Relaxed structures from a DFT study of an adlayer of atomic Cl on Mo(111)

They can include metastable forms and reference structures, such as a clean host or a free molecule. Learned potentials proposed many of the starting structures, and made any amorphous part.

A slab (ClMo84), relaxed in rev-vdW-DF2 with the first 42 atoms held:
85
Lattice="11.7814 0 0 -5.8907 10.203 0 0 0 25" pbc="T T F"
Mo 9.257 0.486 6
Mo 1.683 1.943 6
Mo 5.891 3.401 6
Mo -1.683 4.859 6
Mo 2.525 6.316 6
Mo 6.732 7.774 6
Mo -0.841 9.231 6
Mo 6.732 0.972 6.909
Mo -0.841 2.429 6.909
Mo 3.366 3.887 6.909
Mo 7.574 5.344 6.909
Mo 0 6.802 6.909
Mo 4.208 8.26 6.909
Mo -3.366 9.717 6.909
Mo 0 0 7.818
Mo 4.208 1.458 7.818
Mo 8.415 2.915 7.818
Mo 0.842 4.373 7.818
Mo 5.049 5.83 7.818
Mo -2.525 7.288 7.818
Mo 1.683 8.745 7.818
Mo 9.257 0.486 8.727
Mo 1.683 1.943 8.727
Mo 5.891 3.401 8.727
Mo -1.683 4.859 8.727
Mo 2.525 6.316 8.727
Mo 6.732 7.774 8.727
Mo -0.841 9.231 8.727
Mo 6.732 0.972 9.636
Mo -0.841 2.429 9.636
Mo 3.366 3.887 9.636
Mo 7.574 5.344 9.636
Mo 0 6.802 9.636
Mo 4.208 8.26 9.636
Mo -3.366 9.717 9.636
Mo 0 0 10.545
Mo 4.208 1.458 10.545
Mo 8.415 2.915 10.545
Mo 0.842 4.373 10.545
Mo 5.049 5.83 10.545
Mo -2.525 7.288 10.545
Mo 1.683 8.745 10.545
Mo 9.257 0.482 11.465
Mo 1.681 1.943 11.468
Mo 5.89 3.402 11.461
Mo -1.684 4.861 11.463
Mo 2.525 6.316 11.467
Mo 6.734 7.773 11.469
Mo -0.843 9.234 11.468
Mo 6.728 0.962 12.391
Mo -0.842 2.424 12.398
Mo 3.354 3.883 12.357
Mo 7.57 5.347 12.392
Mo -0.002 6.798 12.399
Mo 4.208 8.246 12.409
Mo -3.363 9.718 12.41
Mo 4.196 1.47 13.303
Mo 8.417 2.911 13.287
Mo 0.84 4.37 13.295
Mo 5.035 5.817 13.303
Mo -2.531 7.292 13.294
Mo 1.682 8.749 13.296
Mo 5.887 10.191 13.299
Mo 5.89 3.394 14.197
Mo 9.252 0.48 14.282
Mo 1.68 1.94 14.276
Mo -1.682 4.859 14.283
Mo 2.52 6.309 14.273
Mo 6.71 7.763 14.291
Mo -0.856 9.244 14.291
Mo 6.713 0.986 15.018
Mo -0.845 2.419 15.022
Mo 3.334 3.887 15.034
Mo 7.552 5.332 15.013
Mo -0.001 6.807 15.022
Mo 4.204 8.229 15.041
Mo -3.359 9.731 15.041
Mo 8.413 2.914 15.736
Mo -2.538 7.286 15.739
Mo 1.672 8.745 15.741
Mo 5.88 10.191 15.746
Mo 4.244 1.496 15.796
Mo 0.759 4.381 15.758
Mo 5.066 5.773 15.793
Cl 4.132 3.739 17.39

A slab (ClMo84), relaxed in rev-vdW-DF2 with the first 42 atoms held:
85
Lattice="11.7814 0 0 -5.8907 10.203 0 0 0 25" pbc="T T F"
Mo 9.257 0.486 6
Mo 1.683 1.943 6
Mo 5.891 3.401 6
Mo -1.683 4.859 6
Mo 2.525 6.316 6
Mo 6.732 7.774 6
Mo -0.841 9.231 6
Mo 6.732 0.972 6.909
Mo -0.841 2.429 6.909
Mo 3.366 3.887 6.909
Mo 7.574 5.344 6.909
Mo 0 6.802 6.909
Mo 4.208 8.26 6.909
Mo -3.366 9.717 6.909
Mo 0 0 7.818
Mo 4.208 1.458 7.818
Mo 8.415 2.915 7.818
Mo 0.842 4.373 7.818
Mo 5.049 5.83 7.818
Mo -2.525 7.288 7.818
Mo 1.683 8.745 7.818
Mo 9.257 0.486 8.727
Mo 1.683 1.943 8.727
Mo 5.891 3.401 8.727
Mo -1.683 4.859 8.727
Mo 2.525 6.316 8.727
Mo 6.732 7.774 8.727
Mo -0.841 9.231 8.727
Mo 6.732 0.972 9.636
Mo -0.841 2.429 9.636
Mo 3.366 3.887 9.636
Mo 7.574 5.344 9.636
Mo 0 6.802 9.636
Mo 4.208 8.26 9.636
Mo -3.366 9.717 9.636
Mo 0 0 10.545
Mo 4.208 1.458 10.545
Mo 8.415 2.915 10.545
Mo 0.842 4.373 10.545
Mo 5.049 5.83 10.545
Mo -2.525 7.288 10.545
Mo 1.683 8.745 10.545
Mo 9.26 0.488 11.467
Mo 1.688 1.937 11.461
Mo 5.89 3.403 11.466
Mo -1.69 4.86 11.46
Mo 2.532 6.323 11.461
Mo 6.733 7.774 11.465
Mo -0.84 9.232 11.467
Mo 6.732 0.968 12.404
Mo -0.839 2.427 12.399
Mo 3.363 3.883 12.398
Mo 7.573 5.342 12.402
Mo 0.001 6.795 12.398
Mo 4.209 8.257 12.403
Mo -3.367 9.712 12.403
Mo 0.839 4.372 13.213
Mo 11.776 0.004 13.29
Mo 4.205 1.463 13.29
Mo 8.418 2.913 13.292
Mo 5.045 5.827 13.291
Mo -2.521 7.287 13.291
Mo 1.675 8.743 13.29
Mo 9.246 0.478 14.29
Mo 1.669 1.971 14.27
Mo 5.897 3.401 14.289
Mo -1.655 4.851 14.268
Mo 2.502 6.291 14.265
Mo 6.729 7.773 14.291
Mo -0.849 9.238 14.292
Mo 6.729 0.97 15.026
Mo -0.824 2.449 15.025
Mo 3.334 3.892 15.022
Mo 7.582 5.344 15.017
Mo 0.007 6.77 15.022
Mo 4.198 8.249 15.016
Mo -3.374 9.724 15.018
Mo 4.204 1.457 15.736
Mo 8.409 2.912 15.738
Mo 5.048 5.83 15.738
Mo -2.533 7.288 15.737
Mo 1.677 8.743 15.736
Mo 5.884 10.196 15.736
Mo 0.834 4.368 15.883
Cl 0.825 4.373 18.178

A slab (Cl4Mo84), relaxed in rev-vdW-DF2 with the first 42 atoms held:
88
Lattice="11.7814 0 0 -5.8907 10.203 0 0 0 25" pbc="T T F"
Mo 9.257 0.486 6
Mo 1.683 1.943 6
Mo 5.891 3.401 6
Mo -1.683 4.859 6
Mo 2.525 6.316 6
Mo 6.732 7.774 6
Mo -0.841 9.231 6
Mo 6.732 0.972 6.909
Mo -0.841 2.429 6.909
Mo 3.366 3.887 6.909
Mo 7.574 5.344 6.909
Mo 0 6.802 6.909
Mo 4.208 8.26 6.909
Mo -3.366 9.717 6.909
Mo 0 0 7.818
Mo 4.208 1.458 7.818
Mo 8.415 2.915 7.818
Mo 0.842 4.373 7.818
Mo 5.049 5.83 7.818
Mo -2.525 7.288 7.818
Mo 1.683 8.745 7.818
Mo 9.257 0.486 8.727
Mo 1.683 1.943 8.727
Mo 5.891 3.401 8.727
Mo -1.683 4.859 8.727
Mo 2.525 6.316 8.727
Mo 6.732 7.774 8.727
Mo -0.841 9.231 8.727
Mo 6.732 0.972 9.636
Mo -0.841 2.429 9.636
Mo 3.366 3.887 9.636
Mo 7.574 5.344 9.636
Mo 0 6.802 9.636
Mo 4.208 8.26 9.636
Mo -3.366 9.717 9.636
Mo 0 0 10.545
Mo 4.208 1.458 10.545
Mo 8.415 2.915 10.545
Mo 0.842 4.373 10.545
Mo 5.049 5.83 10.545
Mo -2.525 7.288 10.545
Mo 1.683 8.745 10.545
Mo 9.26 0.486 11.473
Mo 1.681 1.948 11.473
Mo 5.897 3.396 11.465
Mo -1.685 4.855 11.474
Mo 2.518 6.316 11.464
Mo 6.735 7.778 11.464
Mo -0.843 9.229 11.472
Mo 7.593 5.337 12.344
Mo 6.741 0.95 12.36
Mo -0.845 2.427 12.422
Mo 3.359 3.88 12.379
Mo -0.024 6.799 12.362
Mo 4.202 8.263 12.378
Mo -3.355 9.728 12.357
Mo 0.011 0.008 13.329
Mo 4.211 1.456 13.32
Mo 8.409 2.9 13.333
Mo 0.825 4.382 13.332
Mo 5.058 5.825 13.297
Mo -2.542 7.289 13.33
Mo 1.672 8.729 13.321
Mo 6.73 7.768 14.146
Mo 1.676 1.95 14.245
Mo 5.883 3.399 14.152
Mo 2.523 6.315 14.172
Mo -0.856 9.22 14.232
Mo 9.253 0.488 14.253
Mo -1.702 4.856 14.255
Mo 6.746 0.917 15.044
Mo 3.364 3.906 15.018
Mo 7.569 5.327 15.036
Mo 4.206 8.244 15.013
Mo -3.347 9.757 15.044
Mo -0.85 2.426 15.075
Mo -0.069 6.804 15.054
Mo 4.265 1.546 15.805
Mo 8.365 2.883 15.818
Mo 0.872 4.409 15.802
Mo 5.036 5.832 15.784
Mo -2.636 7.324 15.835
Mo 1.72 8.637 15.812
Mo 5.898 10.145 15.8
Cl 6.407 1.702 17.389
Cl 6.956 5.529 17.44
Cl 0.777 6.712 17.399
Cl -3.89 9.145 17.393

A slab (Cl4Mo84), relaxed in rev-vdW-DF2 with the first 42 atoms held:
88
Lattice="11.7814 0 0 -5.8907 10.203 0 0 0 25" pbc="T T F"
Mo 9.257 0.486 6
Mo 1.683 1.943 6
Mo 5.891 3.401 6
Mo -1.683 4.859 6
Mo 2.525 6.316 6
Mo 6.732 7.774 6
Mo -0.841 9.231 6
Mo 6.732 0.972 6.909
Mo -0.841 2.429 6.909
Mo 3.366 3.887 6.909
Mo 7.574 5.344 6.909
Mo 0 6.802 6.909
Mo 4.208 8.26 6.909
Mo -3.366 9.717 6.909
Mo 0 0 7.818
Mo 4.208 1.458 7.818
Mo 8.415 2.915 7.818
Mo 0.842 4.373 7.818
Mo 5.049 5.83 7.818
Mo -2.525 7.288 7.818
Mo 1.683 8.745 7.818
Mo 9.257 0.486 8.727
Mo 1.683 1.943 8.727
Mo 5.891 3.401 8.727
Mo -1.683 4.859 8.727
Mo 2.525 6.316 8.727
Mo 6.732 7.774 8.727
Mo -0.841 9.231 8.727
Mo 6.732 0.972 9.636
Mo -0.841 2.429 9.636
Mo 3.366 3.887 9.636
Mo 7.574 5.344 9.636
Mo 0 6.802 9.636
Mo 4.208 8.26 9.636
Mo -3.366 9.717 9.636
Mo 0 0 10.545
Mo 4.208 1.458 10.545
Mo 8.415 2.915 10.545
Mo 0.842 4.373 10.545
Mo 5.049 5.83 10.545
Mo -2.525 7.288 10.545
Mo 1.683 8.745 10.545
Mo 9.255 0.485 11.467
Mo 1.683 1.949 11.472
Mo 5.895 3.397 11.474
Mo -1.686 4.859 11.473
Mo 2.526 6.313 11.466
Mo 6.729 7.774 11.467
Mo -0.847 9.229 11.469
Mo 6.727 0.972 12.389
Mo -0.831 2.44 12.362
Mo 3.373 3.876 12.403
Mo 7.581 5.328 12.37
Mo -0.02 6.797 12.352
Mo 4.209 8.254 12.369
Mo -3.379 9.714 12.354
Mo -0.007 0.017 13.318
Mo 4.194 1.446 13.327
Mo 8.428 2.91 13.328
Mo 0.84 4.391 13.326
Mo 5.07 5.814 13.322
Mo -2.551 7.284 13.327
Mo 1.67 8.724 13.311
Mo 9.236 0.477 14.174
Mo 1.676 1.956 14.236
Mo 5.888 3.387 14.249
Mo -1.698 4.871 14.24
Mo 2.538 6.294 14.176
Mo 6.733 7.787 14.182
Mo -0.857 9.211 14.179
Mo 6.737 0.95 15.029
Mo -0.803 2.463 15.045
Mo -0.062 6.827 15.036
Mo 4.2 8.255 15.003
Mo -3.423 9.709 15.044
Mo 3.375 3.889 15.055
Mo 7.585 5.295 15.068
Mo 11.651 0.009 15.805
Mo 4.223 1.397 15.796
Mo 8.437 2.798 15.819
Mo 0.913 4.46 15.814
Mo 5.079 5.879 15.799
Mo -2.614 7.339 15.85
Mo 1.699 8.681 15.785
Cl 10.38 1.828 17.39
Cl 7.31 6.111 17.402
Cl 0.729 6.625 17.391
Cl -2.62 9.658 17.404

A slab (Cl4Mo84), relaxed in rev-vdW-DF2 with the first 42 atoms held:
88
Lattice="11.7814 0 0 -5.8907 10.203 0 0 0 25" pbc="T T F"
Mo 9.257 0.486 6
Mo 1.683 1.943 6
Mo 5.891 3.401 6
Mo -1.683 4.859 6
Mo 2.525 6.316 6
Mo 6.732 7.774 6
Mo -0.841 9.231 6
Mo 6.732 0.972 6.909
Mo -0.841 2.429 6.909
Mo 3.366 3.887 6.909
Mo 7.574 5.344 6.909
Mo 0 6.802 6.909
Mo 4.208 8.26 6.909
Mo -3.366 9.717 6.909
Mo 0 0 7.818
Mo 4.208 1.458 7.818
Mo 8.415 2.915 7.818
Mo 0.842 4.373 7.818
Mo 5.049 5.83 7.818
Mo -2.525 7.288 7.818
Mo 1.683 8.745 7.818
Mo 9.257 0.486 8.727
Mo 1.683 1.943 8.727
Mo 5.891 3.401 8.727
Mo -1.683 4.859 8.727
Mo 2.525 6.316 8.727
Mo 6.732 7.774 8.727
Mo -0.841 9.231 8.727
Mo 6.732 0.972 9.636
Mo -0.841 2.429 9.636
Mo 3.366 3.887 9.636
Mo 7.574 5.344 9.636
Mo 0 6.802 9.636
Mo 4.208 8.26 9.636
Mo -3.366 9.717 9.636
Mo 0 0 10.545
Mo 4.208 1.458 10.545
Mo 8.415 2.915 10.545
Mo 0.842 4.373 10.545
Mo 5.049 5.83 10.545
Mo -2.525 7.288 10.545
Mo 1.683 8.745 10.545
Mo 9.255 0.483 11.474
Mo 1.685 1.939 11.466
Mo 5.888 3.403 11.47
Mo -1.687 4.86 11.467
Mo 2.526 6.319 11.468
Mo 6.732 7.777 11.475
Mo -0.839 9.23 11.474
Mo -0.857 2.42 12.348
Mo 3.362 3.89 12.338
Mo 6.735 0.959 12.405
Mo 7.557 5.35 12.354
Mo -0.001 6.804 12.389
Mo 4.22 8.263 12.371
Mo -3.361 9.703 12.402
Mo 11.776 0.004 13.327
Mo 4.211 1.455 13.323
Mo 8.404 2.919 13.32
Mo 0.837 4.355 13.308
Mo 5.037 5.836 13.328
Mo -2.531 7.278 13.329
Mo 1.697 8.742 13.334
Mo 9.242 0.489 14.243
Mo 1.689 1.927 14.161
Mo 5.901 3.408 14.183
Mo -1.676 4.853 14.17
Mo 2.511 6.302 14.179
Mo 6.708 7.775 14.251
Mo -0.852 9.229 14.263
Mo -0.887 2.436 15.023
Mo 3.338 3.889 15.014
Mo 7.517 5.343 15.038
Mo 0.012 6.783 15.032
Mo 6.725 0.964 15.056
Mo 4.248 8.274 15.07
Mo -3.353 9.71 15.053
Mo 0.075 0.084 15.813
Mo 4.243 1.497 15.804
Mo 8.391 2.962 15.811
Mo 0.806 4.325 15.794
Mo 4.947 5.808 15.846
Mo -2.518 7.235 15.794
Mo 1.679 8.678 15.808
Cl -0.065 2.303 17.386
Cl 4.017 3.662 17.4
Cl 8.299 5.126 17.398
Cl 3.616 7.677 17.402

A slab (Cl4Mo84), relaxed in rev-vdW-DF2 with the first 42 atoms held:
88
Lattice="11.7814 0 0 -5.8907 10.203 0 0 0 25" pbc="T T F"
Mo 9.257 0.486 6
Mo 1.683 1.943 6
Mo 5.891 3.401 6
Mo -1.683 4.859 6
Mo 2.525 6.316 6
Mo 6.732 7.774 6
Mo -0.841 9.231 6
Mo 6.732 0.972 6.909
Mo -0.841 2.429 6.909
Mo 3.366 3.887 6.909
Mo 7.574 5.344 6.909
Mo 0 6.802 6.909
Mo 4.208 8.26 6.909
Mo -3.366 9.717 6.909
Mo 0 0 7.818
Mo 4.208 1.458 7.818
Mo 8.415 2.915 7.818
Mo 0.842 4.373 7.818
Mo 5.049 5.83 7.818
Mo -2.525 7.288 7.818
Mo 1.683 8.745 7.818
Mo 9.257 0.486 8.727
Mo 1.683 1.943 8.727
Mo 5.891 3.401 8.727
Mo -1.683 4.859 8.727
Mo 2.525 6.316 8.727
Mo 6.732 7.774 8.727
Mo -0.841 9.231 8.727
Mo 6.732 0.972 9.636
Mo -0.841 2.429 9.636
Mo 3.366 3.887 9.636
Mo 7.574 5.344 9.636
Mo 0 6.802 9.636
Mo 4.208 8.26 9.636
Mo -3.366 9.717 9.636
Mo 0 0 10.545
Mo 4.208 1.458 10.545
Mo 8.415 2.915 10.545
Mo 0.842 4.373 10.545
Mo 5.049 5.83 10.545
Mo -2.525 7.288 10.545
Mo 1.683 8.745 10.545
Mo 9.256 0.487 11.466
Mo 1.683 1.941 11.473
Mo 5.892 3.4 11.469
Mo -1.684 4.862 11.471
Mo 2.524 6.313 11.468
Mo 6.735 7.775 11.472
Mo -0.845 9.232 11.469
Mo 6.728 0.962 12.334
Mo -0.842 2.428 12.394
Mo 3.364 3.878 12.397
Mo 7.591 5.344 12.361
Mo -0.003 6.798 12.394
Mo 4.211 8.241 12.355
Mo -3.378 9.723 12.368
Mo 4.198 1.441 13.328
Mo 8.4 2.922 13.322
Mo 0.835 4.37 13.319
Mo 5.061 5.827 13.313
Mo -2.54 7.296 13.332
Mo 1.694 8.739 13.312
Mo 5.883 10.195 13.328
Mo 9.25 0.503 14.164
Mo 5.867 3.407 14.17
Mo 2.519 6.315 14.236
Mo 6.734 7.771 14.215
Mo -0.836 9.212 14.183
Mo 1.68 1.924 14.251
Mo -1.707 4.859 14.254
Mo 6.728 0.943 15.004
Mo -0.874 2.422 15.039
Mo 3.382 3.876 15.04
Mo -0.014 6.824 15.039
Mo 4.206 8.212 15.033
Mo 7.596 5.34 15.071
Mo -3.408 9.747 15.069
Mo 0.832 4.361 15.749
Mo 11.66 0.027 15.815
Mo 4.253 1.435 15.828
Mo 8.351 2.888 15.815
Mo 5.039 5.773 15.813
Mo -2.46 7.351 15.826
Mo 1.726 8.739 15.802
Cl 6.584 1.575 17.396
Cl 3.937 9.031 17.384
Cl -2.617 9.452 17.41
Cl 6.9 5.381 17.468

A slab (Cl7Mo84), relaxed in rev-vdW-DF2 with the first 42 atoms held:
91
Lattice="11.7814 0 0 -5.8907 10.203 0 0 0 25" pbc="T T F"
Mo 9.257 0.486 6
Mo 1.683 1.943 6
Mo 5.891 3.401 6
Mo -1.683 4.859 6
Mo 2.525 6.316 6
Mo 6.732 7.774 6
Mo -0.841 9.231 6
Mo 6.732 0.972 6.909
Mo -0.841 2.429 6.909
Mo 3.366 3.887 6.909
Mo 7.574 5.344 6.909
Mo 0 6.802 6.909
Mo 4.208 8.26 6.909
Mo -3.366 9.717 6.909
Mo 0 0 7.818
Mo 4.208 1.458 7.818
Mo 8.415 2.915 7.818
Mo 0.842 4.373 7.818
Mo 5.049 5.83 7.818
Mo -2.525 7.288 7.818
Mo 1.683 8.745 7.818
Mo 9.257 0.486 8.727
Mo 1.683 1.943 8.727
Mo 5.891 3.401 8.727
Mo -1.683 4.859 8.727
Mo 2.525 6.316 8.727
Mo 6.732 7.774 8.727
Mo -0.841 9.231 8.727
Mo 6.732 0.972 9.636
Mo -0.841 2.429 9.636
Mo 3.366 3.887 9.636
Mo 7.574 5.344 9.636
Mo 0 6.802 9.636
Mo 4.208 8.26 9.636
Mo -3.366 9.717 9.636
Mo 0 0 10.545
Mo 4.208 1.458 10.545
Mo 8.415 2.915 10.545
Mo 0.842 4.373 10.545
Mo 5.049 5.83 10.545
Mo -2.525 7.288 10.545
Mo 1.683 8.745 10.545
Mo 9.255 0.485 11.467
Mo 1.683 1.946 11.475
Mo 5.891 3.399 11.472
Mo -1.682 4.856 11.473
Mo 2.525 6.31 11.469
Mo 6.733 7.774 11.467
Mo -0.848 9.23 11.473
Mo 4.2 8.257 12.327
Mo 6.727 0.965 12.35
Mo -0.835 2.44 12.364
Mo 3.377 3.882 12.358
Mo 7.583 5.327 12.353
Mo -0.019 6.791 12.359
Mo -3.37 9.725 12.352
Mo 11.774 0.011 13.334
Mo 4.203 1.456 13.348
Mo 8.424 2.898 13.339
Mo 0.852 4.379 13.343
Mo 5.059 5.826 13.337
Mo -2.545 7.283 13.336
Mo 1.665 8.729 13.325
Mo 6.74 7.785 14.144
Mo 9.235 0.483 14.159
Mo 1.674 1.94 14.196
Mo 5.884 3.405 14.19
Mo -1.691 4.851 14.227
Mo 2.53 6.295 14.162
Mo -0.847 9.23 14.179
Mo 4.184 8.258 14.996
Mo 6.73 0.932 15.05
Mo -0.806 2.461 15.069
Mo 3.413 3.906 15.073
Mo 7.58 5.292 15.051
Mo -0.059 6.802 15.055
Mo -3.408 9.728 15.06
Mo 8.397 2.828 15.85
Mo -2.592 7.328 15.847
Mo 1.677 8.656 15.82
Mo 5.785 10.187 15.841
Mo 4.209 1.451 15.855
Mo 0.901 4.399 15.851
Mo 5.133 5.935 15.851
Cl 6.535 1.612 17.424
Cl 10.433 1.84 17.406
Cl 2.816 3.503 17.439
Cl 7.468 5.974 17.418
Cl 0.738 6.787 17.413
Cl 4.669 8.205 17.413
Cl -2.694 9.553 17.421

A slab (Cl7Mo84), relaxed in rev-vdW-DF2 with the first 42 atoms held:
91
Lattice="11.7814 0 0 -5.8907 10.203 0 0 0 25" pbc="T T F"
Mo 9.257 0.486 6
Mo 1.683 1.943 6
Mo 5.891 3.401 6
Mo -1.683 4.859 6
Mo 2.525 6.316 6
Mo 6.732 7.774 6
Mo -0.841 9.231 6
Mo 6.732 0.972 6.909
Mo -0.841 2.429 6.909
Mo 3.366 3.887 6.909
Mo 7.574 5.344 6.909
Mo 0 6.802 6.909
Mo 4.208 8.26 6.909
Mo -3.366 9.717 6.909
Mo 0 0 7.818
Mo 4.208 1.458 7.818
Mo 8.415 2.915 7.818
Mo 0.842 4.373 7.818
Mo 5.049 5.83 7.818
Mo -2.525 7.288 7.818
Mo 1.683 8.745 7.818
Mo 9.257 0.486 8.727
Mo 1.683 1.943 8.727
Mo 5.891 3.401 8.727
Mo -1.683 4.859 8.727
Mo 2.525 6.316 8.727
Mo 6.732 7.774 8.727
Mo -0.841 9.231 8.727
Mo 6.732 0.972 9.636
Mo -0.841 2.429 9.636
Mo 3.366 3.887 9.636
Mo 7.574 5.344 9.636
Mo 0 6.802 9.636
Mo 4.208 8.26 9.636
Mo -3.366 9.717 9.636
Mo 0 0 10.545
Mo 4.208 1.458 10.545
Mo 8.415 2.915 10.545
Mo 0.842 4.373 10.545
Mo 5.049 5.83 10.545
Mo -2.525 7.288 10.545
Mo 1.683 8.745 10.545
Mo 9.254 0.485 11.467
Mo 1.681 1.945 11.473
Mo 5.892 3.395 11.472
Mo -1.682 4.86 11.474
Mo 2.524 6.312 11.467
Mo 6.735 7.775 11.469
Mo -0.848 9.229 11.475
Mo 4.208 8.25 12.328
Mo 6.725 0.959 12.353
Mo -0.833 2.44 12.353
Mo 3.373 3.88 12.351
Mo 7.589 5.328 12.359
Mo -0.016 6.798 12.365
Mo -3.37 9.724 12.359
Mo 11.772 0.007 13.339
Mo 4.203 1.452 13.347
Mo 8.421 2.898 13.336
Mo 0.845 4.385 13.34
Mo 5.063 5.817 13.324
Mo -2.543 7.29 13.345
Mo 1.67 8.727 13.334
Mo 9.233 0.486 14.144
Mo 1.671 1.937 14.192
Mo 5.883 3.396 14.18
Mo -1.686 4.855 14.226
Mo 2.527 6.295 14.16
Mo 6.734 7.787 14.161
Mo -0.844 9.224 14.195
Mo 4.207 8.234 14.997
Mo 6.73 0.925 15.058
Mo -0.813 2.458 15.05
Mo 3.391 3.901 15.054
Mo 7.59 5.289 15.055
Mo -0.055 6.813 15.07
Mo -3.417 9.744 15.071
Mo 11.633 0.018 15.848
Mo 8.4 2.837 15.848
Mo 5.117 5.869 15.822
Mo -2.592 7.327 15.85
Mo 1.737 8.661 15.842
Mo 4.2 1.457 15.855
Mo 0.91 4.401 15.851
Cl 6.544 1.627 17.422
Cl 10.426 2.034 17.418
Cl 2.888 3.407 17.426
Cl 7.211 6.004 17.412
Cl 0.757 6.664 17.407
Cl 4.012 8.689 17.414
Cl -2.729 9.47 17.433

A slab (Cl7Mo84), relaxed in rev-vdW-DF2 with the first 42 atoms held:
91
Lattice="11.7814 0 0 -5.8907 10.203 0 0 0 25" pbc="T T F"
Mo 9.257 0.486 6
Mo 1.683 1.943 6
Mo 5.891 3.401 6
Mo -1.683 4.859 6
Mo 2.525 6.316 6
Mo 6.732 7.774 6
Mo -0.841 9.231 6
Mo 6.732 0.972 6.909
Mo -0.841 2.429 6.909
Mo 3.366 3.887 6.909
Mo 7.574 5.344 6.909
Mo 0 6.802 6.909
Mo 4.208 8.26 6.909
Mo -3.366 9.717 6.909
Mo 0 0 7.818
Mo 4.208 1.458 7.818
Mo 8.415 2.915 7.818
Mo 0.842 4.373 7.818
Mo 5.049 5.83 7.818
Mo -2.525 7.288 7.818
Mo 1.683 8.745 7.818
Mo 9.257 0.486 8.727
Mo 1.683 1.943 8.727
Mo 5.891 3.401 8.727
Mo -1.683 4.859 8.727
Mo 2.525 6.316 8.727
Mo 6.732 7.774 8.727
Mo -0.841 9.231 8.727
Mo 6.732 0.972 9.636
Mo -0.841 2.429 9.636
Mo 3.366 3.887 9.636
Mo 7.574 5.344 9.636
Mo 0 6.802 9.636
Mo 4.208 8.26 9.636
Mo -3.366 9.717 9.636
Mo 0 0 10.545
Mo 4.208 1.458 10.545
Mo 8.415 2.915 10.545
Mo 0.842 4.373 10.545
Mo 5.049 5.83 10.545
Mo -2.525 7.288 10.545
Mo 1.683 8.745 10.545
Mo 9.251 0.486 11.468
Mo 1.684 1.947 11.472
Mo 5.893 3.399 11.475
Mo -1.681 4.856 11.476
Mo 2.526 6.313 11.468
Mo 6.731 7.77 11.467
Mo -0.848 9.231 11.472
Mo 4.195 8.254 12.332
Mo -3.372 9.72 12.341
Mo 6.719 0.981 12.354
Mo -0.832 2.437 12.352
Mo 3.381 3.887 12.362
Mo 7.578 5.324 12.359
Mo -0.013 6.796 12.358
Mo 4.204 1.463 13.345
Mo 8.424 2.901 13.347
Mo 0.854 4.382 13.341
Mo 5.06 5.825 13.343
Mo -2.537 7.276 13.336
Mo 1.659 8.739 13.325
Mo 5.878 10.202 13.326
Mo 9.232 0.475 14.148
Mo 6.735 7.779 14.139
Mo 1.672 1.945 14.179
Mo 5.886 3.394 14.239
Mo -1.683 4.857 14.22
Mo 2.53 6.302 14.17
Mo -0.843 9.231 14.17
Mo -0.79 2.442 15.045
Mo 4.165 8.255 15.01
Mo -3.407 9.71 15.034
Mo 6.716 0.957 15.073
Mo 3.403 3.911 15.077
Mo 7.587 5.297 15.06
Mo -0.04 6.806 15.063
Mo 4.123 1.433 15.848
Mo 8.46 2.828 15.84
Mo -2.597 7.337 15.848
Mo 1.647 8.706 15.839
Mo 5.792 10.19 15.829
Mo 0.912 4.405 15.852
Mo 5.136 5.941 15.855
Cl 10.44 1.934 17.404
Cl 2.898 3.326 17.431
Cl 7.499 5.99 17.426
Cl 0.703 6.599 17.42
Cl 4.749 8.248 17.408
Cl -2.731 9.578 17.417
Cl 7.003 0.408 17.471

A slab (Cl7Mo84), relaxed in rev-vdW-DF2 with the first 42 atoms held:
91
Lattice="11.7814 0 0 -5.8907 10.203 0 0 0 25" pbc="T T F"
Mo 9.257 0.486 6
Mo 1.683 1.943 6
Mo 5.891 3.401 6
Mo -1.683 4.859 6
Mo 2.525 6.316 6
Mo 6.732 7.774 6
Mo -0.841 9.231 6
Mo 6.732 0.972 6.909
Mo -0.841 2.429 6.909
Mo 3.366 3.887 6.909
Mo 7.574 5.344 6.909
Mo 0 6.802 6.909
Mo 4.208 8.26 6.909
Mo -3.366 9.717 6.909
Mo 0 0 7.818
Mo 4.208 1.458 7.818
Mo 8.415 2.915 7.818
Mo 0.842 4.373 7.818
Mo 5.049 5.83 7.818
Mo -2.525 7.288 7.818
Mo 1.683 8.745 7.818
Mo 9.257 0.486 8.727
Mo 1.683 1.943 8.727
Mo 5.891 3.401 8.727
Mo -1.683 4.859 8.727
Mo 2.525 6.316 8.727
Mo 6.732 7.774 8.727
Mo -0.841 9.231 8.727
Mo 6.732 0.972 9.636
Mo -0.841 2.429 9.636
Mo 3.366 3.887 9.636
Mo 7.574 5.344 9.636
Mo 0 6.802 9.636
Mo 4.208 8.26 9.636
Mo -3.366 9.717 9.636
Mo 0 0 10.545
Mo 4.208 1.458 10.545
Mo 8.415 2.915 10.545
Mo 0.842 4.373 10.545
Mo 5.049 5.83 10.545
Mo -2.525 7.288 10.545
Mo 1.683 8.745 10.545
Mo 9.255 0.482 11.475
Mo 1.683 1.936 11.467
Mo 5.889 3.4 11.473
Mo -1.69 4.855 11.467
Mo 2.528 6.32 11.469
Mo 6.73 7.773 11.477
Mo -0.839 9.232 11.472
Mo -0.86 2.416 12.342
Mo 3.364 3.887 12.336
Mo 0.004 6.8 12.342
Mo 6.729 0.959 12.363
Mo 7.561 5.346 12.357
Mo 4.217 8.269 12.372
Mo -3.36 9.696 12.355
Mo 4.208 1.448 13.339
Mo 8.392 2.908 13.336
Mo 0.833 4.362 13.31
Mo 5.045 5.842 13.344
Mo -2.526 7.272 13.334
Mo 1.69 8.748 13.348
Mo -5.883 10.199 13.344
Mo 1.682 1.939 14.137
Mo 9.242 0.477 14.215
Mo 5.899 3.391 14.174
Mo -1.692 4.857 14.153
Mo 2.518 6.32 14.163
Mo 6.726 7.765 14.231
Mo -0.845 9.241 14.191
Mo -0.876 2.431 15.03
Mo 3.339 3.891 15.015
Mo 0.022 6.774 15.029
Mo 6.713 0.958 15.097
Mo 7.543 5.34 15.068
Mo 4.232 8.303 15.086
Mo -3.332 9.677 15.054
Mo 0.067 0.064 15.841
Mo 4.147 1.499 15.843
Mo 8.404 2.941 15.849
Mo 0.812 4.329 15.808
Mo 4.952 5.799 15.848
Mo -2.469 7.227 15.846
Mo 1.66 8.682 15.858
Cl 2.238 0.143 17.412
Cl -0.372 2.775 17.445
Cl 3.979 3.737 17.411
Cl 8.285 5.322 17.426
Cl -0.236 7.409 17.419
Cl 3.714 7.632 17.413
Cl 7.203 1.383 17.485
